Relaxed crystal structures

V3S4 (Pnnm), relaxed in r2SCAN:
{"group": "Pnnm", "cell": {"a": 12.128, "b": 5.671, "c": 3.276}, "sites": [["V", "2a", 0, 0, 0], ["V", "4g", 0.2515, -0.0114, 0], ["S", "4g", 0.1313, 0.3228, 0], ["S", "4g", 0.3754, 0.3208, 0]]}

V5S6 (P6322), relaxed in r2SCAN:
{"group": "P6_322", "cell": {"a": 5.734, "c": 12.066}, "sites": [["V", "2a", 0, 0, 0], ["V", "4f", "1/3", "2/3", 0.9982], ["V", "2b", 0, 0, 0.25], ["V", "2c", "1/3", "2/3", 0.25], ["S", "12i", 0.334, 0.0026, 0.3756]]}
